Relaxed point defects in BaSbSe2F (P-1)

Each is one defect in a periodic cell, named by the atoms that it adds and removes. Nearby atoms may have rearranged, and its site needn't be the most stable one. Unless it was free, the lattice is the bulk crystal's, which may come from another functional.

F in place of one Sb atom (Ba16F17Sb15Se32, charge +4), relaxed in r2SCAN+rVV10:
80
Lattice="0.0395 12.6634 0.0267 -1.1422 -1.1479 -13.72 -12.4402 6.3328 0.0336" pbc="T T T"
F -7.311 3.645 -13.661
F -13.507 6.922 -13.678
F -10.414 6.865 -13.672
F -4.149 9.943 -13.655
F -13.47 10.023 -13.666
F -10.355 13.121 -13.662
F -13.484 13.199 -13.657
F -10.439 3.627 -13.647
F -13.457 16.347 -13.61
Ba -5.744 2.013 -12.223
Ba -2.642 5.249 -12.22
Ba -5.755 8.313 -12.249
Ba -8.824 11.486 -12.192
Ba -2.597 11.617 -12.162
Ba -8.886 5.211 -12.138
Ba -11.979 8.384 -12.071
Ba -11.947 14.746 -12.094
Se -5.74 11.487 -11.089
Se -5.75 5.168 -11.029
Se -8.852 8.39 -10.966
Se -2.643 8.431 -11.016
Se -2.666 2.112 -10.94
Se -11.98 5.189 -10.902
Se -8.853 14.6 -10.886
Se -11.887 11.546 -10.784
Sb -2.487 8.194 -8.551
Sb -5.529 11.817 -8.615
Sb -2.373 1.749 -8.473
Sb -5.584 5.471 -8.545
Se -2.874 5.536 -8.502
Sb -8.558 8.099 -8.491
Se -5.9 8.063 -8.472
Se -5.83 14.44 -8.523
Sb -11.658 5.518 -8.432
Se -8.978 5.488 -8.351
Se -12.155 8.086 -8.351
Se -2.887 11.794 -8.359
Sb -8.431 14.708 -8.428
Sb -11.824 11.814 -8.313
Se -12.238 14.41 -8.28
Se -9.02 11.988 -7.985
Sb -2.416 6.064 -5.636
Se -4.805 12.347 -5.413
Sb -11.461 15.296 -5.366
Sb -8.893 11.494 -5.307
Se -1.875 3.599 -5.195
Sb -4.928 9.687 -5.228
Sb -4.568 3.309 -5.094
Se -4.947 5.935 -5.055
Se -10.906 6.664 -5.118
Se -7.575 9.336 -5.121
Sb -1.019 12.456 -5.079
Se -1.4 9.824 -5.044
Se -7.691 15.169 -4.956
F -10.86 9.726 -4.643
Sb -9.111 4.902 -4.495
Se -11.876 12.824 -4.463
Se -6.858 12.95 -4.283
Se -1.298 6.677 -3.048
Se -10.677 16.086 -2.882
Se -7.816 6.252 -2.847
Se -4.577 9.451 -2.758
Se -10.741 9.761 -2.821
Se -4.654 3.043 -2.603
Se -1.448 12.798 -2.647
Ba -1.481 3.27 -1.512
Ba -4.632 6.287 -1.481
Ba -7.691 9.431 -1.457
Ba -10.848 6.464 -1.353
Ba -1.431 9.652 -1.429
Ba -4.513 12.643 -1.381
Ba -10.816 12.776 -1.285
Ba -7.661 15.889 -1.296
F -3.007 7.923 -0.134
F -9.25 11.098 -0.073
F -6.2 11.087 -0.081
F -3.013 1.634 -0.024
F -3.011 4.822 -0.027
F -6.182 7.853 -0.049
F -6.17 14.18 -0.012

F in place of one Sb atom (Ba16F17Sb15Se32, charge -2), relaxed in r2SCAN+rVV10:
80
Lattice="0.0395 12.6634 0.0267 -1.1422 -1.1479 -13.72 -12.4402 6.3328 0.0336" pbc="T T T"
F -7.363 3.638 -13.69
F -4.241 3.598 -13.691
F -7.356 9.941 -13.678
F -4.225 9.906 -13.677
F -1.109 9.947 -13.694
F -10.457 16.274 -13.637
Ba -8.95 5.243 -12.26
Ba -2.676 5.208 -12.263
Ba -2.66 11.548 -12.26
Ba -5.827 2.007 -12.242
Ba -5.815 8.332 -12.223
Ba -12.031 8.354 -12.159
Ba -8.936 11.54 -12.238
Ba -12.026 14.658 -12.189
Se -2.701 2.071 -11.007
Se -5.824 5.149 -11.007
Se -12.053 5.155 -10.95
Se -2.699 8.41 -10.975
Se -5.8 11.479 -11.002
Se -8.894 14.751 -10.965
Se -8.911 8.424 -10.942
Se -12.032 11.467 -10.873
Se -2.814 5.401 -8.652
Se -2.768 11.74 -8.651
Se -9.031 5.419 -8.636
Se -8.973 11.769 -8.614
Sb -2.361 1.675 -8.54
Sb -11.684 5.444 -8.453
Sb -5.473 5.429 -8.519
Sb -8.595 8.015 -8.473
Se -5.938 8.009 -8.456
Sb -2.344 8 -8.515
Sb -5.431 11.782 -8.518
Sb -8.55 14.365 -8.496
Se -5.888 14.366 -8.492
Se -12.156 8.024 -8.401
Sb -11.615 11.792 -8.374
Se -12.133 14.365 -8.447
Se -7.941 3.44 -5.154
Sb -8.207 6.012 -5.157
Sb -1.83 5.961 -5.161
Se -1.328 9.689 -5.158
Sb -5.017 9.849 -5.152
Se -7.644 9.922 -5.195
Sb -4.534 3.43 -5.098
Se -1.844 3.354 -5.143
Se -10.821 6.052 -5.099
Se -4.487 6.078 -5.127
Sb -1.736 12.219 -5.15
Se -4.435 12.42 -5.118
Sb -8.113 12.563 -5.12
Se -10.65 12.848 -5.111
Sb -10.846 15.937 -5.084
F -10.951 9.497 -4.644
Se -10.876 9.508 -2.844
Se -7.759 6.402 -2.672
Se -1.532 6.365 -2.687
Se -4.652 9.462 -2.683
Se -1.521 12.697 -2.663
Se -4.708 3.135 -2.612
Se -7.704 12.745 -2.616
Se -10.855 15.84 -2.567
Ba -7.764 9.548 -1.555
Ba -10.843 12.675 -1.557
Ba -1.554 3.197 -1.548
Ba -10.875 6.343 -1.534
Ba -4.655 6.331 -1.502
Ba -1.527 9.525 -1.54
Ba -4.623 12.642 -1.477
Ba -7.765 15.88 -1.481
F -3.109 1.608 -0.018
F -6.222 7.935 -0.01
F -3.098 7.938 -0.011
F 0.017 7.902 -0.019
F -12.411 7.963 -0.015
F -9.358 8.003 -0.022
F -12.395 11.082 0.013
F -9.355 11.054 0.019
F -6.193 14.248 0.022
F -9.325 14.265 0.035

F in place of one Sb atom (Ba16F17Sb15Se32, charge -4), loosely relaxed in r2SCAN+rVV10:
80
Lattice="0.0395 12.6634 0.0267 -1.1422 -1.1479 -13.72 -12.4402 6.3328 0.0336" pbc="T T T"
F -10.447 3.61 -13.677
F -7.306 3.64 -13.698
F -7.344 9.886 -13.682
F -4.203 9.909 -13.677
F -7.306 13.11 -13.678
Ba -5.775 2.018 -12.217
Ba -8.89 5.221 -12.191
Ba -2.547 5.202 -12.176
Ba -5.787 8.301 -12.213
Ba -8.985 11.521 -12.151
Ba -2.61 11.557 -12.203
Ba -12.013 8.456 -12.083
Ba -12.012 14.587 -12.104
Se -11.992 5.184 -11.113
Se -5.727 5.153 -11.059
Se -2.718 8.42 -11.079
Se -5.751 11.469 -11.077
Se -2.711 2.037 -11.002
Se -8.862 8.355 -10.978
Se -11.982 11.524 -10.964
Se -8.875 14.727 -11.028
Sb -12.093 5.184 -8.592
Se -8.997 5.27 -8.615
Sb -5.386 5.458 -8.557
Se -2.752 5.54 -8.646
Sb -2.295 8.228 -8.586
Se -2.413 11.646 -8.562
Se -8.673 11.698 -8.575
Sb -6.015 11.75 -8.59
Sb -8.668 14.334 -8.555
Se -12.203 14.846 -8.551
Sb -2.259 1.612 -8.533
Sb -8.655 7.798 -8.513
Se -12.126 7.999 -8.483
Se -5.947 8.011 -8.461
Se -6.015 14.38 -8.484
F -12.558 11.778 -6.535
Sb -11.384 10.173 -5.482
Sb -1.973 5.971 -5.442
Sb -8.124 6.005 -5.176
Se -7.532 9.834 -5.181
Sb -4.886 9.791 -5.195
Sb -1.768 12.366 -5.159
Se -7.742 3.407 -5.143
Se -1.601 3.409 -5.076
Sb -5.053 3.46 -5.146
Se -10.785 6.035 -5.065
Se -4.77 6.022 -5.084
Se -1.377 9.781 -5.092
Se -4.427 12.389 -5.132
Sb -11.137 16.085 -5.115
Sb -7.876 12.446 -5.041
Se -10.423 12.642 -4.996
Se -10.853 9.488 -3.02
Se -1.424 6.402 -2.93
Se -4.654 3.078 -2.679
Se -7.75 6.367 -2.691
Se -4.617 9.442 -2.709
Se -1.495 12.703 -2.66
Se -10.812 15.801 -2.63
Se -7.629 12.702 -2.547
Ba -1.476 3.215 -1.563
Ba -4.565 6.301 -1.51
Ba -7.762 9.499 -1.523
Ba -1.489 9.509 -1.494
Ba -10.855 6.359 -1.444
Ba -10.824 12.625 -1.41
Ba -4.598 12.633 -1.395
Ba -7.709 15.873 -1.419
F -6.181 7.891 -0.059
F 0.015 7.925 -0.088
F -3.071 1.622 -0.028
F -3.043 4.731 -0.012
F -3.06 7.92 -0.044
F -12.403 7.963 -0.013
F -9.304 7.96 0
F -12.423 11.047 -0.028
F -9.269 10.997 -0.009
F -9.261 14.306 -0.019
F -12.39 17.433 0.036

F in place of one Sb atom (Ba16F17Sb15Se32, charge +3, atomic moments summing to 0.6 μB), relaxed in r2SCAN+rVV10:
80
Lattice="0.0395 12.6634 0.0267 -1.1422 -1.1479 -13.72 -12.4402 6.3328 0.0336" pbc="T T T"
F -7.302 3.626 -13.671
F -4.174 3.571 -13.687
F -10.467 6.757 -13.662
F -10.466 9.938 -13.653
F -10.477 3.642 -13.59
Ba -2.71 11.551 -12.387
Ba -5.804 1.989 -12.187
Ba -8.847 5.22 -12.239
Ba -2.648 5.189 -12.169
Ba -5.763 8.326 -12.219
Ba -12.014 8.361 -12.2
Ba -8.857 11.546 -12.202
Ba -11.995 14.621 -12.221
Se -8.89 8.39 -11.077
Se -5.7 11.456 -11.063
Se -2.641 2.061 -10.979
Se -5.78 5.133 -10.961
Se -2.581 8.403 -10.904
Se -8.984 14.78 -10.921
Se -11.991 11.509 -10.821
Se -12.483 17.608 -10.318
Se -2.027 11.487 -9.057
F -12.036 11.622 -9.017
Se -9.025 5.471 -8.67
Sb -2.225 1.468 -8.6
Sb -8.698 8.096 -8.608
Se -8.735 11.605 -8.632
Sb -6.105 11.668 -8.596
Sb -5.578 5.425 -8.481
Sb -3.056 8.281 -8.451
Sb -8.702 14.242 -8.48
Se -2.915 5.66 -8.423
Se -6.049 8.026 -8.372
Se -12.038 8.129 -8.435
Se -6.084 14.3 -8.417
Sb -11.511 5.623 -7.937
Se -0.684 8.286 -6.982
Se -7.676 3.576 -5.374
Se -4.403 12.456 -5.445
Se -1.401 3.353 -5.287
Sb -2.001 5.89 -5.332
Sb -1.819 12.588 -5.316
Sb -5.01 3.473 -5.179
Sb -7.934 6.188 -5.157
Sb -11.126 9.828 -5.21
Se -7.543 9.841 -5.226
Sb -4.895 9.822 -5.21
Se -1.14 9.806 -5.216
Se -10.709 12.416 -5.19
Sb -8.054 12.42 -5.156
Se -10.621 6.166 -5.063
Se -4.603 6.102 -4.979
Sb -10.784 16.183 -4.993
Se -1.448 6.439 -2.924
Se -1.457 12.532 -2.857
Se -4.56 9.488 -2.755
Se -4.636 3.095 -2.747
Se -7.675 6.373 -2.67
Se -10.829 9.433 -2.75
Se -7.72 12.732 -2.688
Se -10.778 15.816 -2.558
Ba -1.498 3.215 -1.537
Ba -10.821 6.338 -1.46
Ba -7.715 9.535 -1.46
Ba -10.815 12.604 -1.518
Ba -4.63 12.641 -1.497
Ba -4.564 6.303 -1.448
Ba -1.489 9.455 -1.421
Ba -7.68 15.852 -1.386
F -3.101 1.631 -0.12
F -12.404 7.915 -0.02
F -6.154 7.898 -0.015
F -3.033 7.907 0.019
F -3.066 11.043 -0.024
F -12.394 11.109 0.041
F -6.162 11.076 0.011
F -12.378 14.182 0.034
F -9.317 14.23 0.027
F -6.146 14.255 0.018
F -12.378 17.426 0.055

Se in place of one F atom (Ba16F15Sb16Se33, charge -1), relaxed in r2SCAN+rVV10:
80
Lattice="0.0395 12.6634 0.0267 -1.1422 -1.1479 -13.72 -12.4402 6.3328 0.0336" pbc="T T T"
F -7.373 3.612 -13.684
F -4.277 3.57 -13.683
F -1.294 3.579 -13.658
F -4.191 9.905 -13.672
Se -10.443 9.813 -13.604
F -10.428 16.231 -13.647
F -13.531 16.267 -13.641
Ba -5.834 2.011 -12.198
Ba -8.944 5.235 -12.217
Ba -2.698 5.201 -12.224
Ba -5.831 8.324 -12.197
Ba -2.685 11.514 -12.204
Ba -11.999 14.622 -12.167
Ba -8.796 11.695 -12.056
Ba -12.203 8.152 -11.961
Se -5.825 5.146 -10.999
Se -2.695 8.39 -10.993
Se -5.739 11.447 -10.954
Se -2.819 2.07 -10.878
Se -12.076 5.018 -10.917
Se -8.962 8.442 -10.909
Se -12.016 11.432 -10.931
Se -8.907 14.826 -10.879
Se -9.024 5.386 -8.615
Se -2.782 5.404 -8.619
Sb -11.672 5.38 -8.459
Sb -5.441 5.43 -8.529
Sb -8.584 7.998 -8.479
Sb -2.371 8.013 -8.533
Se -2.795 11.709 -8.533
Sb -11.71 11.761 -8.481
Se -9.026 11.76 -8.548
Sb -5.458 11.757 -8.481
Sb -2.411 1.642 -8.435
Se -12.192 7.958 -8.386
Se -5.905 7.99 -8.43
Se -12.16 14.35 -8.415
Sb -8.584 14.348 -8.433
Se -5.919 14.334 -8.43
Se -7.62 3.479 -5.286
Se -7.559 9.888 -5.32
Sb -4.958 3.482 -5.186
Se -1.409 3.519 -5.238
Sb -8.088 6.059 -5.227
Sb -1.896 6.084 -5.195
Sb -11.172 9.85 -5.199
Sb -4.912 9.878 -5.248
Se -1.365 9.856 -5.227
Sb -8.078 12.472 -5.166
Sb -11.151 16.187 -5.172
Se -10.742 6.13 -5.123
Se -4.555 6.086 -5.107
Sb -1.822 12.435 -5.14
Se -10.75 12.481 -5.112
Se -4.482 12.475 -5.064
Se -4.523 9.423 -2.807
Se -4.645 3.111 -2.725
Se -7.742 6.294 -2.748
Se -1.567 6.394 -2.721
Se -10.835 9.483 -2.748
Se -7.721 12.694 -2.707
Se -1.482 12.722 -2.669
Se -10.823 15.847 -2.71
Ba -7.595 9.403 -1.696
Ba -10.936 12.75 -1.564
Ba -1.519 3.198 -1.491
Ba -10.857 6.323 -1.456
Ba -4.639 6.29 -1.467
Ba -1.501 9.537 -1.476
Ba -4.609 12.64 -1.454
Ba -7.725 15.841 -1.463
F -0.043 1.532 0.001
F -3.113 1.609 0
F -9.341 7.761 0.006
F -6.183 7.883 -0.024
F -3.1 7.941 -0.018
F -0.005 7.93 -0.006
F -6.028 11.106 0.032
F -6.148 14.283 0.018
F -9.295 14.379 0.012

Se in place of one Ba atom (Ba15F16Sb16Se33, charge +2), loosely relaxed in r2SCAN+rVV10:
80
Lattice="0.0395 12.6634 0.0267 -1.1422 -1.1479 -13.72 -12.4402 6.3328 0.0336" pbc="T T T"
F -1.223 0.565 -13.709
F -4.237 3.599 -13.687
F -10.318 7.001 -13.651
F -10.427 13.099 -13.669
F -7.352 13.054 -13.661
F -1.212 9.797 -13.577
F -7.34 9.943 -13.604
F -10.311 16.049 -13.538
Ba -8.972 5.2 -12.428
Ba -12.033 8.315 -12.255
Ba -2.596 11.543 -12.306
Ba -5.839 1.992 -12.224
Ba -2.721 5.221 -12.202
Ba -5.785 8.319 -12.16
Ba -12.008 14.687 -12.171
Ba -8.917 11.525 -12.128
Se -2.76 2.055 -11.058
Se -5.913 5.133 -10.993
Se -11.983 5.164 -11.037
Se -12.05 11.464 -10.977
Se -5.765 11.478 -10.958
Se -8.934 8.253 -10.859
Se -2.686 8.419 -10.898
Se -8.891 14.769 -10.87
Sb -2.564 1.856 -8.589
Se -2.893 5.352 -8.557
Sb -12.103 5.507 -8.605
Sb -5.552 5.37 -8.532
Sb -2.447 7.961 -8.46
Se -12.343 8.099 -8.489
Sb -11.75 11.701 -8.508
Se -9.086 11.722 -8.456
Sb -5.491 11.72 -8.49
Sb -8.598 8.247 -8.405
Se -2.81 11.861 -8.433
Sb -8.631 14.34 -8.433
Se -5.975 7.97 -8.313
Se -12.218 14.259 -8.251
Se -5.977 14.272 -8.219
Se -9.468 5.634 -7.921
Se -10.398 6.09 -5.542
Sb -11.288 9.692 -5.406
Se -1.29 9.845 -5.379
Sb -1.742 12.402 -5.422
Sb -4.889 3.444 -5.164
Se -7.533 3.529 -5.159
Se -1.449 3.454 -5.175
Se -7.508 9.84 -5.202
Sb -11.074 16.053 -5.215
Se -4.554 6.085 -5.054
Sb -1.865 6.073 -5.148
Sb -4.838 9.878 -5.147
Sb -8.113 12.379 -5.13
Sb -7.659 6.12 -4.943
Se -10.764 12.155 -4.759
Se -4.282 12.492 -4.843
Se -10.84 8.945 -2.923
Se -11.099 6.513 -2.805
Se -1.054 12.732 -2.845
Se -4.598 3.074 -2.705
Se -1.457 6.406 -2.708
Se -4.58 9.423 -2.707
Se -7.703 12.736 -2.68
Se -10.841 16.104 -2.745
Se -8.049 6.399 -2.512
Ba -1.515 3.215 -1.453
Ba -4.621 6.308 -1.453
Ba -7.706 9.564 -1.454
Ba -1.475 9.534 -1.434
Ba -4.641 12.629 -1.367
Ba -7.727 15.84 -1.429
Ba -10.821 12.72 -1.348
F -3.12 1.593 -0.074
F -6.171 4.739 -0.011
F -6.143 7.946 -0.029
F -3.087 7.944 0.007
F -12.399 11.139 0.014
F -9.305 11.109 0.028
F -3.08 11.067 0.028
F -12.414 14.234 0.037

Se in place of one Ba atom (Ba15F16Sb16Se33, charge -2), loosely relaxed in r2SCAN+rVV10:
80
Lattice="0.0395 12.6634 0.0267 -1.1422 -1.1479 -13.72 -12.4402 6.3328 0.0336" pbc="T T T"
F -4.295 3.578 -13.681
F -1.125 6.802 -13.682
F -7.3 9.948 -13.67
F -10.465 13.131 -13.656
F -4.244 13.111 -13.662
F -4.254 9.934 -13.626
F -1.108 9.895 -13.589
F -10.442 16.188 -13.552
Ba -5.838 1.997 -12.248
Ba -8.911 5.21 -12.19
Ba -2.744 5.239 -12.24
Ba -8.904 11.512 -12.199
Ba -2.675 11.547 -12.168
Ba -5.855 8.348 -12.132
Ba -12.012 14.629 -12.143
Se -12.084 8.384 -11.284
Se -2.101 2.057 -11.112
Se -5.828 5.139 -11.107
Se -12.012 5.761 -11.132
Se -9.169 8.378 -11.077
Se -12.071 11.097 -11.149
Se -2.696 8.429 -11.005
Se -5.84 11.562 -10.884
Se -8.873 14.645 -10.87
Se -4.983 2.069 -8.825
Sb -11.967 5.443 -8.554
Se -8.85 5.39 -8.627
Se -2.965 5.357 -8.611
Sb -5.797 5.498 -8.601
Sb -8.824 7.967 -8.573
Se -5.975 8.062 -8.622
Sb -12.042 11.506 -8.615
Se -9.396 11.457 -8.592
Se -12.267 14.094 -8.609
Sb -2.306 1.763 -8.518
Sb -2.528 7.904 -8.542
Se -2.319 11.85 -8.542
Sb -6.008 12.393 -8.497
Sb -8.559 13.931 -8.451
Se -11.753 7.907 -7.924
Se -7.578 3.423 -5.313
Se -7.623 9.859 -5.276
Se -1.421 3.521 -5.213
Sb -8.091 6.003 -5.231
Sb -1.898 6.113 -5.201
Se -1.358 9.811 -5.25
Sb -4.968 9.878 -5.203
Sb -8.13 12.429 -5.164
Sb -1.809 12.41 -5.153
Sb -4.927 3.483 -5.146
Se -4.561 6.089 -5.085
Sb -11.188 9.869 -5.131
Se -4.478 12.466 -5.067
Se -10.733 5.94 -5.045
Se -10.784 12.474 -5.016
Sb -11.148 16.037 -5.047
Se -7.738 6.332 -2.755
Se -4.652 3.131 -2.673
Se -1.554 6.419 -2.73
Se -10.863 9.409 -2.692
Se -4.643 9.464 -2.745
Se -7.718 12.726 -2.714
Se -1.502 12.683 -2.669
Se -10.868 15.727 -2.573
Ba -4.662 6.324 -1.468
Ba -4.618 12.638 -1.453
Ba -7.754 15.848 -1.457
Ba -1.507 3.179 -1.437
Ba -10.864 6.306 -1.379
Ba -7.77 9.502 -1.423
Ba -1.542 9.539 -1.445
Ba -10.869 12.59 -1.376
F -0.187 1.377 -0.163
F -9.124 7.728 -0.16
F -0.222 4.952 -0.131
F -9.127 11.228 -0.103
F -6.25 4.731 0.016
F -6.169 7.922 0.01
F -3.138 7.982 -0.012
F -6.205 14.241 -0.013

Se in place of one Ba atom (Ba15F16Sb16Se33, charge +1, atomic moments summing to 0.5 μB), relaxed in r2SCAN+rVV10:
80
Lattice="0.0395 12.6634 0.0267 -1.1422 -1.1479 -13.72 -12.4402 6.3328 0.0336" pbc="T T T"
F -1.227 0.563 -13.696
F -4.247 3.595 -13.685
F -10.334 7.003 -13.65
F -4.233 9.913 -13.689
F -7.359 13.063 -13.678
F -1.226 9.795 -13.587
F -7.347 9.947 -13.616
F -10.326 16.061 -13.571
Ba -8.989 5.201 -12.435
Ba -2.606 11.539 -12.304
Ba -5.846 1.994 -12.226
Ba -2.721 5.214 -12.21
Ba -12.043 8.313 -12.243
Ba -5.8 8.32 -12.166
Ba -12.015 14.692 -12.194
Ba -8.926 11.532 -12.15
Se -2.771 2.062 -11.037
Se -5.917 5.137 -10.999
Se -11.988 5.161 -11.029
Se -12.051 11.473 -10.982
Se -5.785 11.483 -10.985
Se -2.701 8.414 -10.908
Se -8.904 14.771 -10.891
Se -8.952 8.253 -10.83
Sb -2.567 1.826 -8.564
Se -2.876 5.368 -8.57
Sb -12.13 5.503 -8.584
Sb -5.537 5.385 -8.537
Sb -2.431 7.978 -8.466
Se -12.352 8.098 -8.495
Sb -11.74 11.728 -8.511
Se -9.072 11.743 -8.489
Sb -5.507 11.735 -8.513
Se -2.834 11.84 -8.464
Sb -8.622 14.355 -8.453
Sb -8.613 8.224 -8.367
Se -5.972 7.978 -8.347
Se -12.205 14.292 -8.313
Se -5.97 14.299 -8.276
Se -9.518 5.626 -7.875
Se -10.474 6.061 -5.468
Sb -11.17 9.602 -5.359
Se -1.352 9.808 -5.287
Sb -1.716 12.388 -5.298
Se -1.344 3.405 -5.188
Sb -4.852 3.504 -5.171
Se -7.489 3.619 -5.214
Se -7.5 9.843 -5.207
Sb -11.121 16.106 -5.211
Sb -1.741 6.003 -5.147
Sb -4.822 9.868 -5.133
Sb -8.117 12.376 -5.128
Se -4.588 6.132 -5.002
Sb -7.472 6.22 -5.002
Se -4.31 12.474 -4.869
Se -10.773 12.128 -4.824
Se -10.825 8.919 -2.851
Se -10.992 6.449 -2.769
Se -1.093 12.707 -2.757
Se -4.594 3.082 -2.708
Se -1.467 6.379 -2.678
Se -4.597 9.422 -2.681
Se -7.716 12.741 -2.672
Se -10.834 16.12 -2.721
Se -8.111 6.4 -2.561
Ba -1.518 3.203 -1.462
Ba -4.628 6.305 -1.463
Ba -7.719 9.562 -1.461
Ba -7.729 15.852 -1.462
Ba -1.489 9.521 -1.446
Ba -4.633 12.633 -1.384
Ba -10.832 12.714 -1.377
F -3.128 1.596 -0.061
F -6.186 4.742 -0.019
F -6.158 7.946 -0.029
F -3.099 7.935 0.012
F -12.397 11.131 0.018
F -9.315 11.109 0.025
F -12.415 14.227 0.035
F -9.292 14.251 0.029

Se in place of one Ba atom (Ba15F16Sb16Se33, charge -1, atomic moments summing to 0.6 μB), relaxed in r2SCAN+rVV10:
80
Lattice="0.0395 12.6634 0.0267 -1.1422 -1.1479 -13.72 -12.4402 6.3328 0.0336" pbc="T T T"
F -4.288 3.58 -13.677
F -7.31 9.95 -13.658
F -13.551 13.137 -13.656
F -10.476 13.133 -13.658
F -4.243 13.113 -13.656
F -4.253 9.927 -13.627
F -1.108 9.899 -13.605
F -10.446 16.196 -13.57
Ba -5.849 1.995 -12.26
Ba -2.732 5.24 -12.257
Ba -8.911 5.208 -12.199
Ba -5.845 8.343 -12.157
Ba -8.909 11.516 -12.209
Ba -2.679 11.542 -12.186
Ba -12.009 14.646 -12.162
Se -12.038 8.392 -11.164
Se -2.085 2.052 -11.128
Se -5.814 5.131 -11.11
Se -12.016 5.703 -11.125
Se -12.073 11.042 -11.09
Se -9.167 8.389 -11.039
Se -2.685 8.426 -10.996
Se -5.836 11.557 -10.876
Se -8.886 14.645 -10.858
Se -5.001 2.081 -8.806
Sb -2.35 1.748 -8.559
Se -2.954 5.348 -8.625
Sb -11.952 5.403 -8.569
Se -8.854 5.374 -8.628
Sb -5.763 5.467 -8.606
Sb -8.736 7.947 -8.55
Se -5.967 8.048 -8.639
Sb -11.996 11.513 -8.556
Se -9.367 11.459 -8.574
Se -2.318 11.848 -8.56
Se -12.245 14.09 -8.618
Sb -2.505 7.895 -8.54
Sb -5.997 12.391 -8.497
Sb -8.552 13.934 -8.45
Se -11.781 7.909 -8.014
Se -7.593 3.436 -5.299
Se -7.619 9.85 -5.264
Se -1.38 9.843 -5.282
Se -1.432 3.505 -5.244
Sb -8.077 6.02 -5.237
Sb -1.916 6.098 -5.193
Sb -4.964 9.87 -5.177
Sb -8.126 12.417 -5.152
Sb -4.939 3.476 -5.133
Se -10.745 6.024 -5.142
Se -4.575 6.085 -5.087
Sb -11.198 9.85 -5.115
Sb -1.827 12.437 -5.129
Se -4.492 12.465 -5.063
Sb -11.171 16.097 -5.114
Se -10.784 12.451 -5.025
Se -7.772 6.341 -2.758
Se -4.656 3.131 -2.664
Se -1.551 6.399 -2.727
Se -10.877 9.425 -2.679
Se -4.648 9.462 -2.723
Se -7.733 12.723 -2.701
Se -1.504 12.685 -2.651
Se -10.872 15.778 -2.643
Ba -4.668 6.322 -1.472
Ba -1.539 9.535 -1.458
Ba -7.759 15.849 -1.469
Ba -1.507 3.184 -1.431
Ba -10.871 6.325 -1.376
Ba -7.785 9.509 -1.41
Ba -10.867 12.6 -1.392
Ba -4.624 12.638 -1.45
F -0.164 1.406 -0.134
F -0.181 4.935 -0.11
F -9.152 7.753 -0.128
F -9.168 11.214 -0.069
F -6.257 4.73 0.014
F -6.179 7.919 0.012
F -3.129 7.975 -0.016
F -6.215 14.243 -0.008

Se in place of one Sb atom (Ba16F16Sb15Se33, charge +1), relaxed in r2SCAN+rVV10:
80
Lattice="0.0395 12.6634 0.0267 -1.1422 -1.1479 -13.72 -12.4402 6.3328 0.0336" pbc="T T T"
F -7.35 3.604 -13.677
F -4.25 3.574 -13.665
F -13.565 9.923 -13.663
F -7.339 9.929 -13.676
F -4.218 9.898 -13.674
F -10.43 16.236 -13.652
F -13.542 16.265 -13.654
Ba -5.828 1.983 -12.172
Ba -8.934 5.214 -12.23
Ba -2.707 5.199 -12.198
Ba -12.026 8.307 -12.157
Ba -5.799 8.316 -12.185
Ba -8.894 11.533 -12.2
Ba -2.67 11.527 -12.214
Ba -12.004 14.657 -12.16
Se -2.695 2.051 -10.99
Se -12.046 5.131 -11.004
Se -5.826 5.136 -10.992
Se -8.921 8.392 -10.988
Se -2.678 8.385 -10.997
Se -12.021 11.459 -11.022
Se -5.787 11.453 -10.985
Se -8.896 14.743 -10.954
Se -9.033 5.41 -8.591
Se -2.816 5.436 -8.551
Sb -11.662 11.731 -8.554
Se -9 11.746 -8.573
Se -2.775 11.725 -8.568
Sb -2.362 1.65 -8.54
Sb -11.692 5.403 -8.531
Sb -5.481 5.439 -8.522
Sb -8.62 8.014 -8.53
Sb -2.353 8.033 -8.536
Sb -5.438 11.747 -8.516
Sb -8.563 14.353 -8.505
Se -12.151 7.982 -8.373
Se -5.962 8.013 -8.434
Se -12.133 14.308 -8.398
Se -5.903 14.329 -8.421
Se -1.269 3.62 -5.455
Se -7.591 3.501 -5.233
Sb -4.944 3.52 -5.169
Sb -8.09 6.078 -5.158
Sb -1.901 6.228 -5.151
Se -7.611 9.827 -5.197
Sb -4.943 9.83 -5.164
Se -1.387 9.858 -5.234
Se -10.751 6.095 -5.076
Se -4.536 6.133 -5.051
Se -10.785 12.409 -5.077
Sb -8.042 12.384 -5.121
Sb -1.864 12.435 -5.127
Sb -11.172 16.178 -5.125
Se -11.313 10.067 -5.012
Se -4.537 12.436 -5.045
Se -10.92 9.489 -2.82
Se -4.631 3.103 -2.72
Se -1.491 6.33 -2.681
Se -7.743 6.383 -2.685
Se -4.614 9.435 -2.714
Se -7.737 12.707 -2.662
Se -1.491 12.744 -2.664
Se -10.825 15.748 -2.677
Ba -10.865 6.268 -1.458
Ba -7.721 9.519 -1.471
Ba -1.508 9.514 -1.464
Ba -1.566 3.178 -1.427
Ba -4.639 6.301 -1.437
Ba -4.612 12.63 -1.429
Ba -10.844 12.659 -1.368
Ba -7.705 15.859 -1.443
F -9.353 7.958 -0.063
F -3.122 1.598 0.001
F -12.406 7.912 -0.019
F -6.21 7.911 0.001
F -3.091 7.927 -0.003
F 0.018 7.899 0.011
F -9.316 11.025 0.035
F -6.179 14.237 0.022
F -9.287 14.275 0.028
